Relaxed structures from a DFT study of the Σ9 (110)/(-7-78)[1-10] asymmetric tilt grain boundary in bcc Ta

They can include metastable forms and reference structures, such as a clean host or a free molecule. Learned potentials proposed many of the starting structures, and made any amorphous part.

One form of the boundary (Ta104), relaxed in r2SCAN:
104
Lattice="4.6737 0 0 2.3369 14.8717 -0.0125 0 -3.8905 27.2968" pbc="T T T"
Ta 4.674 10.737 1.144
Ta 4.674 14.046 1.147
Ta 4.674 0.848 1.169
Ta 2.337 2.485 1.201
Ta 4.674 4.124 1.169
Ta 2.337 5.795 1.171
Ta 4.674 7.429 1.201
Ta 2.337 9.079 1.153
Ta 2.337 12.389 1.191
Ta 2.337 0.841 3.457
Ta 2.337 4.193 3.515
Ta 4.674 5.719 3.508
Ta 2.337 7.429 3.528
Ta 4.674 9.113 3.468
Ta 2.337 10.68 3.514
Ta 4.674 12.359 3.457
Ta 2.337 14.092 3.487
Ta 4.674 2.517 3.579
Ta 4.674 7.477 5.549
Ta 2.337 2.574 5.623
Ta 2.337 12.406 5.653
Ta 4.674 13.943 5.66
Ta 4.674 0.905 5.917
Ta 4.674 10.696 5.894
Ta 2.337 5.805 5.96
Ta 2.337 8.959 6.119
Ta 4.674 4.262 6.422
Ta 2.337 0.574 7.726
Ta 2.337 11.107 7.883
Ta 4.674 7.012 8.022
Ta 2.337 3.27 8.146
Ta 4.674 -0.918 8.273
Ta 4.674 9.776 8.554
Ta 2.337 5.835 8.818
Ta 4.674 1.84 9.035
Ta 4.674 12.618 9.153
Ta 2.337 8.58 9.546
Ta 4.674 4.57 9.817
Ta 2.337 0.53 10.308
Ta 2.337 11.388 10.492
Ta 4.674 7.343 10.711
Ta 2.337 3.292 10.935
Ta 4.674 -0.769 11.196
Ta 4.674 10.058 11.423
Ta 2.337 6.016 11.681
Ta 4.674 1.999 11.945
Ta 4.674 12.811 12.175
Ta 2.337 8.783 12.463
Ta 4.674 4.762 12.734
Ta 2.337 0.723 13.053
Ta 2.337 11.544 13.266
Ta 4.674 7.481 13.531
Ta 2.337 3.477 13.763
Ta 4.674 -0.586 14.027
Ta 4.674 10.235 14.241
Ta 2.337 6.197 14.559
Ta 4.674 2.175 14.831
Ta 2.337 -1.853 15.119
Ta 2.337 8.959 15.349
Ta 4.674 4.942 15.612
Ta 2.337 0.9 15.871
Ta 2.337 11.727 16.098
Ta 4.674 7.666 16.358
Ta 2.337 3.616 16.583
Ta 4.674 -0.43 16.802
Ta 4.674 10.428 16.986
Ta 2.337 6.388 17.476
Ta 4.674 2.378 17.747
Ta 2.337 -1.659 18.141
Ta 2.337 9.119 18.259
Ta 4.674 5.123 18.476
Ta 2.337 1.182 18.74
Ta 2.337 11.876 19.02
Ta 4.674 7.688 19.148
Ta 2.337 3.946 19.271
Ta 4.674 -0.149 19.411
Ta 4.674 10.384 19.568
Ta 2.337 6.696 20.872
Ta 4.674 2 21.175
Ta 4.674 5.154 21.334
Ta 2.337 0.263 21.4
Ta 2.337 10.054 21.377
Ta 2.337 -2.984 21.633
Ta 4.674 -1.448 21.64
Ta 2.337 3.481 21.745
Ta 4.674 8.384 21.67
Ta 2.337 8.441 23.714
Ta 4.674 -3.134 23.807
Ta 2.337 -1.401 23.837
Ta 4.674 0.278 23.78
Ta 2.337 1.846 23.825
Ta 4.674 3.53 23.766
Ta 2.337 5.239 23.785
Ta 4.674 6.766 23.778
Ta 4.674 10.117 23.837
Ta 2.337 -3.087 26.147
Ta 4.674 -1.43 26.103
Ta 2.337 0.221 26.15
Ta 4.674 1.879 26.14
Ta 2.337 3.53 26.093
Ta 4.674 5.163 26.122
Ta 2.337 6.834 26.124
Ta 4.674 8.473 26.092
Ta 2.337 10.11 26.125

One form of the boundary (Ta119), relaxed in r2SCAN:
119
Lattice="4.6737 0 0 2.3369 14.8717 -0.0026 -2.3369 -3.4463 31.2058" pbc="T T T"
Ta 4.674 7.429 1.141
Ta 2.337 12.42 1.148
Ta 4.674 0.824 1.197
Ta 2.337 2.452 1.186
Ta 4.674 4.099 1.202
Ta 2.337 5.758 1.178
Ta 2.337 9.112 1.151
Ta 4.674 10.772 1.159
Ta 4.674 14.061 1.19
Ta 2.337 7.46 3.435
Ta 2.337 4.087 3.501
Ta 4.674 5.79 3.491
Ta 4.674 9.098 3.457
Ta 2.337 10.774 3.463
Ta 4.674 12.396 3.509
Ta 2.337 14.047 3.531
Ta 2.337 0.834 3.558
Ta 4.674 2.447 3.567
Ta 2.337 5.951 5.664
Ta 2.337 9.165 5.721
Ta 4.674 4.226 5.812
Ta 4.674 10.644 5.793
Ta 4.674 13.973 5.81
Ta 0 0.721 5.927
Ta 2.337 2.406 5.939
Ta 4.674 7.526 5.943
Ta 2.337 12.321 5.895
Ta 2.337 4.542 7.784
Ta 4.674 12.255 7.917
Ta 0 2.612 7.992
Ta 2.337 7.734 7.965
Ta 2.337 0.396 8.225
Ta 2.337 10.662 8.354
Ta 4.674 6.21 8.549
Ta 2.337 13.677 8.795
Ta 4.674 9.322 9.229
Ta 2.337 2.667 9.602
Ta 2.337 5.497 10.209
Ta 0 1.184 10.34
Ta 4.674 12.143 10.445
Ta 2.337 8.198 10.594
Ta 0 3.994 10.986
Ta 2.337 0.034 11.206
Ta 2.337 10.848 11.283
Ta 4.674 6.821 11.646
Ta 0 -1.273 12.112
Ta 2.337 2.753 12.239
Ta 4.674 9.595 12.304
Ta 2.337 5.549 12.861
Ta 0 1.447 13.176
Ta 4.674 12.341 13.175
Ta 2.337 8.314 13.42
Ta 0 4.221 13.873
Ta 2.337 0.161 14.128
Ta 2.337 11.063 14.159
Ta 4.674 7.027 14.499
Ta 2.337 2.916 14.969
Ta 0 -1.096 15.098
Ta 4.674 9.794 15.199
Ta 2.337 5.71 15.603
Ta 0 1.626 16.006
Ta 4.674 12.516 16.107
Ta 2.337 8.504 16.237
Ta 0 4.393 16.706
Ta 2.337 0.357 17.046
Ta 2.337 11.259 17.077
Ta 4.674 7.199 17.333
Ta 2.337 3.106 17.785
Ta 0 -0.921 18.03
Ta 4.674 9.973 18.029
Ta 2.337 5.871 18.344
Ta 0 1.826 18.901
Ta 2.337 8.667 18.967
Ta 4.674 12.693 19.093
Ta 0 4.599 19.559
Ta 2.337 0.572 19.922
Ta 2.337 11.386 19.999
Ta 4.674 7.426 20.219
Ta 2.337 3.222 20.611
Ta 0 -0.723 20.761
Ta 4.674 10.236 20.865
Ta 2.337 5.923 20.996
Ta 2.337 8.754 21.603
Ta 0 2.098 21.977
Ta 2.337 -2.257 22.41
Ta 0 5.21 22.656
Ta 2.337 0.758 22.851
Ta 2.337 11.024 22.98
Ta 2.337 3.686 23.24
Ta 4.674 8.808 23.213
Ta 0 -0.835 23.288
Ta 2.337 6.878 23.421
Ta 2.337 -0.901 25.31
Ta 0 3.894 25.262
Ta 2.337 9.015 25.267
Ta 4.674 10.699 25.278
Ta 0 -2.553 25.395
Ta 0 0.777 25.412
Ta 0 7.194 25.394
Ta 2.337 2.255 25.484
Ta 2.337 5.469 25.541
Ta 0 8.973 27.639
Ta 2.337 10.586 27.647
Ta 2.337 -2.627 27.674
Ta 0 -0.976 27.696
Ta 2.337 0.646 27.743
Ta 0 2.322 27.748
Ta 0 5.63 27.714
Ta 2.337 7.333 27.705
Ta 2.337 3.96 27.77
Ta 0 -2.641 30.016
Ta 0 0.648 30.046
Ta 2.337 5.662 30.027
Ta 0 7.321 30.003
Ta 2.337 8.968 30.019
Ta 0 10.596 30.008
Ta 2.337 -1 30.058
Ta 2.337 2.308 30.054
Ta 0 3.991 30.064

One form of the boundary (Ta104), relaxed in r2SCAN:
104
Lattice="4.6737 0 0 2.3369 14.8717 0.0091 0 6.8625 27.3634" pbc="T T T"
Ta 0 0 0
Ta 2.337 8.255 0.046
Ta 4.674 9.911 0.04
Ta 2.337 11.571 0.028
Ta 4.674 13.214 0.051
Ta 4.674 1.639 2.306
Ta 2.337 3.301 2.262
Ta 4.674 4.985 2.291
Ta 2.337 6.599 2.315
Ta 4.674 14.882 2.322
Ta 4.674 8.275 2.354
Ta 2.337 9.954 2.376
Ta 4.674 11.526 2.43
Ta 2.337 13.193 2.364
Ta 4.674 3.335 4.548
Ta 2.337 8.343 4.513
Ta 2.337 1.667 4.647
Ta 2.337 4.87 4.585
Ta 4.674 13.299 4.638
Ta 4.674 6.596 4.68
Ta 2.337 14.829 4.654
Ta 2.337 11.603 4.788
Ta 4.674 9.868 4.953
Ta 4.674 1.74 6.646
Ta 2.337 6.769 6.558
Ta 4.674 11.995 6.872
Ta 4.674 4.816 6.985
Ta 2.337 10.02 7.022
Ta 4.674 15.059 7.1
Ta 2.337 3.235 7.506
Ta 4.674 7.456 7.839
Ta 2.337 13.674 7.82
Ta 4.674 10.019 8.692
Ta 2.337 5.742 8.966
Ta 2.337 16.678 9.153
Ta 4.674 12.754 9.396
Ta 2.337 8.494 9.487
Ta 4.674 4.552 9.804
Ta 4.674 15.391 9.965
Ta 2.337 11.279 10.211
Ta 2.337 3.259 10.743
Ta 4.674 7.281 10.656
Ta 2.337 14.081 10.965
Ta 4.674 10.064 11.432
Ta 2.337 6.012 11.737
Ta 2.337 16.857 11.854
Ta 4.674 12.806 12.117
Ta 2.337 8.761 12.421
Ta 4.674 4.714 12.661
Ta 4.674 15.555 12.8
Ta 2.337 11.515 13.122
Ta 4.674 7.461 13.487
Ta 2.337 3.44 13.68
Ta 2.337 14.29 13.872
Ta 4.674 10.236 14.237
Ta 2.337 6.196 14.559
Ta 2.337 17.037 14.698
Ta 4.674 12.99 14.938
Ta 2.337 8.945 15.242
Ta 4.674 4.894 15.505
Ta 4.674 15.739 15.622
Ta 2.337 11.687 15.927
Ta 4.674 7.67 16.394
Ta 4.674 18.492 16.616
Ta 2.337 14.47 16.704
Ta 4.674 10.472 17.148
Ta 2.337 6.36 17.394
Ta 2.337 17.199 17.555
Ta 4.674 13.257 17.872
Ta 2.337 8.997 17.963
Ta 4.674 5.073 18.206
Ta 4.674 16.009 18.393
Ta 2.337 11.732 18.667
Ta 4.674 8.077 19.539
Ta 2.337 14.294 19.521
Ta 4.674 18.516 19.853
Ta 2.337 6.692 20.259
Ta 4.674 11.731 20.337
Ta 2.337 16.935 20.374
Ta 2.337 9.756 20.487
Ta 2.337 20.011 20.713
Ta 4.674 14.982 20.801
Ta 2.337 11.883 22.406
Ta 4.674 10.148 22.571
Ta 4.674 6.922 22.705
Ta 2.337 8.452 22.721
Ta 2.337 15.155 22.679
Ta 4.674 20.084 22.712
Ta 4.674 13.408 22.846
Ta 4.674 16.881 22.774
Ta 2.337 18.416 22.811
Ta 2.337 10.225 24.929
Ta 2.337 6.869 25.037
Ta 4.674 8.557 24.995
Ta 4.674 11.797 24.983
Ta 2.337 13.476 25.005
Ta 4.674 15.151 25.044
Ta 2.337 16.766 25.068
Ta 4.674 18.449 25.097
Ta 2.337 20.112 25.053
Ta 2.337 8.537 27.308
Ta 4.674 10.18 27.331
Ta 2.337 11.84 27.319
Ta 4.674 13.496 27.313

One form of the boundary (Ta196), relaxed in r2SCAN:
196
Lattice="9.3474 0 0.0011 2.3369 14.8717 -0.0006 4.6262 -0.7871 25.852" pbc="T T T"
Ta 5.818 1.649 1.067
Ta 1.169 1.656 1.132
Ta 3.516 3.284 1.095
Ta 8.151 3.264 1.136
Ta 1.168 4.966 1.085
Ta 5.847 4.969 1.06
Ta 3.522 6.629 1.102
Ta 8.164 6.602 1.147
Ta 3.482 0.029 1.151
Ta 8.189 0.04 1.166
Ta 10.52 8.269 1.195
Ta 10.535 11.56 1.195
Ta 8.2 13.148 1.212
Ta 3.493 13.179 1.208
Ta 5.847 8.235 1.267
Ta 3.536 9.934 1.259
Ta 8.167 9.923 1.276
Ta 5.836 11.535 1.266
Ta 3.457 5.004 3.249
Ta 5.732 0.001 3.301
Ta 5.89 3.267 3.302
Ta 1.284 0.021 3.399
Ta 1.153 3.327 3.413
Ta 8.262 4.974 3.362
Ta 10.523 6.596 3.411
Ta 5.858 13.224 3.444
Ta 10.527 13.224 3.413
Ta 8.165 8.25 3.549
Ta 3.55 8.25 3.534
Ta 10.541 10 3.46
Ta 5.855 9.839 3.595
Ta 3.456 1.707 3.656
Ta 5.87 6.331 3.777
Ta 8.143 11.567 3.81
Ta 3.584 11.661 3.91
Ta 8.163 1.343 3.964
Ta 4.12 3.828 5.518
Ta 10.542 8.345 5.51
Ta 7.657 3.616 5.612
Ta 5.626 1.559 5.653
Ta 8.987 13.905 5.712
Ta 10.471 1.886 5.758
Ta 3.466 6.607 5.762
Ta 8.306 6.571 5.797
Ta 5.869 11.453 5.776
Ta 10.533 11.57 5.822
Ta 11.878 14.06 5.751
Ta 10.577 4.857 5.882
Ta 5.882 8.188 5.953
Ta 5.703 14.317 5.968
Ta 3.494 9.6 6.31
Ta 8.25 9.578 6.317
Ta 5.898 5.464 6.938
Ta 8.071 1.244 7.14
Ta 3.391 1.875 7.351
Ta 3.671 12.136 7.442
Ta 7.979 12.077 7.525
Ta 10.545 7.463 7.908
Ta 8.453 4.548 8.042
Ta 5.662 0.046 8.148
Ta 10.567 0.063 8.147
Ta 3.198 4.727 8.069
Ta 4.327 7.4 8.337
Ta 5.841 10.095 8.263
Ta 10.516 10.504 8.297
Ta 7.426 7.358 8.375
Ta 5.882 2.891 8.545
Ta 10.482 13.447 8.535
Ta 10.461 2.736 8.918
Ta 5.806 13.464 8.999
Ta 3.414 9.623 9.539
Ta 8.256 9.621 9.555
Ta 5.815 5.439 9.788
Ta 10.453 5.493 9.79
Ta 8.142 1.389 9.928
Ta 3.482 1.429 10.042
Ta 8.188 12.307 10.213
Ta 12.817 12.302 10.186
Ta 5.836 8.295 10.569
Ta 10.502 8.321 10.552
Ta 3.492 4.148 10.778
Ta 8.124 4.125 10.771
Ta 5.812 0.137 10.96
Ta 10.492 0.131 10.977
Ta 10.51 11.025 11.239
Ta 5.825 11.026 11.254
Ta 3.469 6.926 11.431
Ta 8.169 6.937 11.47
Ta 5.816 2.882 11.683
Ta 10.486 2.88 11.768
Ta 5.83 13.742 11.985
Ta 10.483 13.766 11.962
Ta 8.155 9.727 12.346
Ta 12.852 9.709 12.329
Ta 5.81 5.68 12.53
Ta 10.488 5.667 12.526
Ta 8.136 1.6 12.8
Ta 3.495 1.615 12.855
Ta 12.819 12.468 12.997
Ta 8.177 12.483 13.052
Ta 5.826 8.416 13.325
Ta 10.503 8.403 13.321
Ta 3.462 4.374 13.522
Ta 8.158 4.356 13.506
Ta 5.831 0.317 13.889
Ta 10.484 0.341 13.867
Ta 5.827 11.203 14.084
Ta 10.497 11.201 14.168
Ta 8.144 7.146 14.382
Ta 12.845 7.157 14.421
Ta 5.803 3.058 14.612
Ta 10.489 3.057 14.597
Ta 10.502 13.946 14.891
Ta 5.821 13.952 14.875
Ta 12.822 9.936 15.073
Ta 8.189 9.958 15.08
Ta 5.811 5.763 15.299
Ta 10.477 5.788 15.283
Ta 8.126 1.776 15.638
Ta 3.497 1.781 15.665
Ta 12.831 12.654 15.81
Ta 8.172 12.694 15.924
Ta 5.86 8.59 16.062
Ta 10.498 8.644 16.063
Ta 8.057 4.463 16.297
Ta 12.899 4.46 16.312
Ta 10.508 0.619 16.852
Ta 5.852 11.347 16.934
Ta 5.832 0.636 17.316
Ta 10.431 11.192 17.307
Ta 8.888 6.725 17.477
Ta 11.986 6.683 17.514
Ta 5.797 3.579 17.555
Ta 10.472 3.988 17.588
Ta 5.747 14.02 17.704
Ta 10.651 14.038 17.703
Ta 13.115 9.356 17.783
Ta 7.861 9.535 17.81
Ta 5.769 6.62 17.944
Ta 8.334 2.006 18.327
Ta 12.642 1.948 18.409
Ta 12.922 12.209 18.501
Ta 8.242 12.84 18.711
Ta 10.415 8.619 18.914
Ta 8.064 4.505 19.534
Ta 12.819 4.483 19.541
Ta 10.61 -0.234 19.883
Ta 10.431 5.895 19.898
Ta 5.78 2.513 20.03
Ta 5.736 9.226 19.969
Ta 4.435 0.023 20.101
Ta 7.326 0.179 20.139
Ta 10.444 2.63 20.076
Ta 8.008 7.512 20.055
Ta 12.847 7.477 20.09
Ta 5.842 12.197 20.094
Ta 8.656 10.467 20.24
Ta 10.688 12.524 20.199
Ta 5.771 5.739 20.341
Ta 12.193 10.255 20.333
Ta 12.729 2.422 21.941
Ta 8.15 12.74 21.887
Ta 8.171 2.517 22.042
Ta 10.444 7.752 22.074
Ta 12.857 12.376 22.196
Ta 10.458 4.244 22.256
Ta 8.148 5.833 22.303
Ta 12.763 5.833 22.317
Ta 5.786 0.86 22.439
Ta 10.455 0.859 22.408
Ta 5.773 4.083 22.391
Ta 5.791 7.487 22.44
Ta 5.813 10.756 22.438
Ta 8.051 9.109 22.49
Ta 10.423 10.816 22.549
Ta 15.03 14.062 22.452
Ta 12.856 9.08 22.603
Ta 10.581 14.082 22.551
Ta 8.114 0.935 24.64
Ta 12.821 0.904 24.644
Ta 10.478 2.548 24.585
Ta 12.777 4.149 24.593
Ta 8.147 4.16 24.575
Ta 10.467 5.848 24.585
Ta 5.778 2.523 24.657
Ta 5.794 5.814 24.657
Ta 8.15 7.481 24.705
Ta 12.791 7.454 24.749
Ta 8.162 10.819 24.715
Ta 15.145 12.427 24.72
Ta 8.125 14.043 24.685
Ta 12.832 14.055 24.701
Ta 10.466 9.114 24.792
Ta 15.145 9.117 24.766
Ta 12.797 10.799 24.757
Ta 10.495 12.434 24.785
